Relaxed crystal structures

Ga5P3Se2S (Pmm2), relaxed in HSE06:
{"group": "Pmm2", "cell": {"a": 3.865, "b": 11.461, "c": 5.508}, "sites": [["Ga", "1a", 0, 0, 0], ["Ga", "2g", 0, 0.3414, 0.0076], ["Ga", "2h", 0.5, 0.1653, 0.4972], ["P", "1c", 0.5, 0, 0.7513], ["P", "2g", 0, 0.1693, 0.2489], ["Se", "2h", 0.5, 0.3449, 0.7304], ["S", "1b", 0, 0.5, 0.2397]]}

GaSe (P63/mmc), relaxed in HSE06:
{"group": "P6_3/mmc", "cell": {"a": 3.782, "c": 17.676}, "sites": [["Ga", "4f", "1/3", "2/3", 0.1805], ["Se", "4f", "1/3", "2/3", 0.6155]]}

Ga12P10Se2S (Cm), relaxed in HSE06:
{"group": "Cm", "cell": {"a": 20.006, "b": 3.869, "c": 18.158, "beta": 131.01}, "sites": [["Ga", "2a", 0.2308, 0, 0.0769], ["Ga", "2a", 0.461, 0, 0.1592], ["Ga", "2a", 0.6969, 0, 0.2386], ["Ga", "2a", 0.9244, 0, 0.3115], ["Ga", "2a", 0.155, 0, 0.388], ["Ga", "2a", 0.3873, 0, 0.4672], ["Ga", "2a", 0.6179, 0, 0.5423], ["Ga", "2a", 0.8473, 0, 0.6184], ["Ga", "2a", 0.0794, 0, 0.6965], ["Ga", "2a", 0.3165, 0, 0.7753], ["Ga", "2a", 0.5296, 0, 0.8449], ["Ga", "2a", 0.7638, 0, 0.9221], ["Se", "2a", 0.1446, 0, 0.1298], ["P", "2a", 0.3836, 0, 0.2149], ["P", "2a", 0.6155, 0, 0.2908], ["P", "2a", 0.8493, 0, 0.3711], ["P", "2a", 0.0779, 0, 0.4452], ["P", "2a", 0.3084, 0, 0.5219], ["P", "2a", 0.5412, 0, 0.6003], ["P", "2a", 0.7708, 0, 0.6763], ["P", "2a", 0.001, 0, 0.7521], ["P", "2a", 0.2347, 0, 0.8305], ["S", "2a", 0.4614, 0, 0.9045], ["P", "2a", 0.6874, 0, 0.9808], ["Se", "2a", 0.9266, 0, 0.0567]]}

Ga12P10Se2S (Imm2), relaxed in r2SCAN:
{"group": "Imm2", "cell": {"a": 3.855, "b": 49.854, "c": 5.464}, "sites": [["Ga", "4d", 0, 0.077, -0.003], ["Ga", "4d", 0, 0.1536, -0.0009], ["Ga", "4d", 0, 0.2308, -0.0008], ["Ga", "4d", 0, 0.308, -0.0008], ["Ga", "4d", 0, 0.3854, -0.0005], ["Ga", "4d", 0, 0.4637, 0.0082], ["Se", "4d", 0, 0.0355, 0.2285], ["P", "4d", 0, 0.1151, 0.2502], ["P", "4d", 0, 0.1922, 0.2494], ["P", "4d", 0, 0.2694, 0.2493], ["P", "4d", 0, 0.3467, 0.2493], ["P", "4d", 0, 0.4242, 0.2485], ["S", "2b", 0, 0.5, 0.2437]]}

Ga8P6Se2S (C2221), relaxed in HSE06:
{"group": "C222_1", "cell": {"a": 16.261, "b": 16.562, "c": 5.453}, "sites": [["Ga", "4a", 0.2484, 0, 0], ["Ga", "4a", 0.5839, 0, 0], ["Ga", "8c", 0.9156, 0.3358, -0.0042], ["Ga", "8c", 0.2515, 0.3324, 0.0068], ["Ga", "8c", 0.5769, 0.3294, -0.02], ["S", "4b", 0, 0.0887, 0.25], ["P", "4b", 0, 0.4176, 0.25], ["P", "4b", 0, 0.7466, 0.25], ["P", "8c", 0.3305, 0.0823, 0.2551], ["Se", "8c", 0.344, 0.4201, 0.2434], ["P", "8c", 0.3333, 0.7517, 0.2439]]}

Ga11P9Se2S (I212121), relaxed in HSE06:
{"group": "I2_12_12_1", "cell": {"a": 21.719, "b": 16.518, "c": 5.461}, "sites": [["Ga", "4a", 0.4367, 0, 0.25], ["Ga", "4a", 0.6873, 0, 0.25], ["Ga", "4a", 0.9386, 0, 0.25], ["Ga", "8d", 0.1871, 0.3353, 0.2466], ["Ga", "8d", 0.4383, 0.3343, 0.2549], ["Ga", "8d", 0.6922, 0.3297, 0.2701], ["Ga", "8d", 0.9364, 0.3315, 0.2442], ["S", "4b", 0.25, 0.9117, 0], ["P", "4b", 0.25, 0.5826, 0], ["P", "4b", 0.25, 0.2527, 0], ["P", "4c", 0, 0.25, -0.0058], ["P", "8d", 0.4978, 0.0832, 0.5049], ["P", "8d", 0.3751, 0.2521, 0.5043], ["P", "8d", 0.3762, 0.5824, 0.4976], ["Se", "8d", 0.3677, 0.9198, 0.5066]]}

Ga12P10Se2S (P21), relaxed in r2SCAN:
{"group": "P2_1", "cell": {"a": 13.846, "b": 5.445, "c": 13.952, "beta": 89.81}, "sites": [["Ga", "2a", 0.2894, 0.0014, 0.9422], ["Ga", "2a", 0.6739, 0.0046, 0.8637], ["Ga", "2a", 0.05, -0.0208, 0.7883], ["Ga", "2a", 0.4418, -0.0012, 0.7121], ["Ga", "2a", 0.8265, 0.0016, 0.6339], ["Ga", "2a", 0.2111, -0.0018, 0.5579], ["Ga", "2a", 0.5961, 0, 0.4806], ["Ga", "2a", 0.9807, -0.0046, 0.4045], ["Ga", "2a", 0.3652, 0.0013, 0.3271], ["Ga", "2a", 0.7513, -0.004, 0.251], ["Ga", "2a", 0.1276, 0.0196, 0.1763], ["Ga", "2a", 0.5185, 0.0028, 0.096], ["S", "2a", 0.0199, 0.2495, 0.0985], ["P", "2a", 0.4028, 0.256, 0.0194], ["Se", "2a", 0.7995, 0.2422, 0.9457], ["Se", "2a", 0.1638, 0.2586, 0.873], ["P", "2a", 0.5573, 0.2518, 0.7885], ["P", "2a", 0.942, 0.2488, 0.7107], ["P", "2a", 0.3269, 0.2479, 0.6347], ["P", "2a", 0.711, 0.2506, 0.5573], ["P", "2a", 0.0964, 0.2476, 0.4803], ["P", "2a", 0.481, 0.2502, 0.4037], ["P", "2a", 0.8659, 0.2465, 0.3275], ["P", "2a", 0.2501, 0.2522, 0.2507], ["P", "2a", 0.6359, 0.2469, 0.1725]]}

Ga12P10Se2S (P21), relaxed in HSE06:
{"group": "P2_1", "cell": {"a": 13.884, "b": 5.457, "c": 13.994, "beta": 89.8}, "sites": [["Ga", "2a", 0.2893, 0.0015, 0.9422], ["Ga", "2a", 0.6737, 0.0047, 0.8636], ["Ga", "2a", 0.0498, -0.0212, 0.7878], ["Ga", "2a", 0.4417, -0.0014, 0.7121], ["Ga", "2a", 0.8264, 0.0014, 0.6338], ["Ga", "2a", 0.2111, -0.002, 0.5578], ["Ga", "2a", 0.5961, -0.0002, 0.4807], ["Ga", "2a", 0.9807, -0.0048, 0.4046], ["Ga", "2a", 0.3654, 0.0011, 0.3271], ["Ga", "2a", 0.7513, -0.0043, 0.2511], ["Ga", "2a", 0.1279, 0.0197, 0.1768], ["Ga", "2a", 0.5185, 0.0029, 0.0959], ["S", "2a", 0.0202, 0.2494, 0.0996], ["P", "2a", 0.4028, 0.2561, 0.0194], ["Se", "2a", 0.7988, 0.2436, 0.9451], ["Se", "2a", 0.1641, 0.257, 0.8721], ["P", "2a", 0.557, 0.2518, 0.7885], ["P", "2a", 0.9418, 0.2486, 0.7104], ["P", "2a", 0.3269, 0.2478, 0.6345], ["P", "2a", 0.7109, 0.2505, 0.5573], ["P", "2a", 0.0964, 0.2474, 0.4802], ["P", "2a", 0.4811, 0.2501, 0.4036], ["P", "2a", 0.8659, 0.246, 0.3278], ["P", "2a", 0.2504, 0.2525, 0.2509], ["P", "2a", 0.636, 0.2467, 0.1725]]}

GaP (P63mc), relaxed in HSE06:
{"group": "P6_3mc", "cell": {"a": 3.856, "c": 6.344}, "sites": [["Ga", "2b", "1/3", "2/3", 0], ["P", "2b", "1/3", "2/3", 0.3742]]}
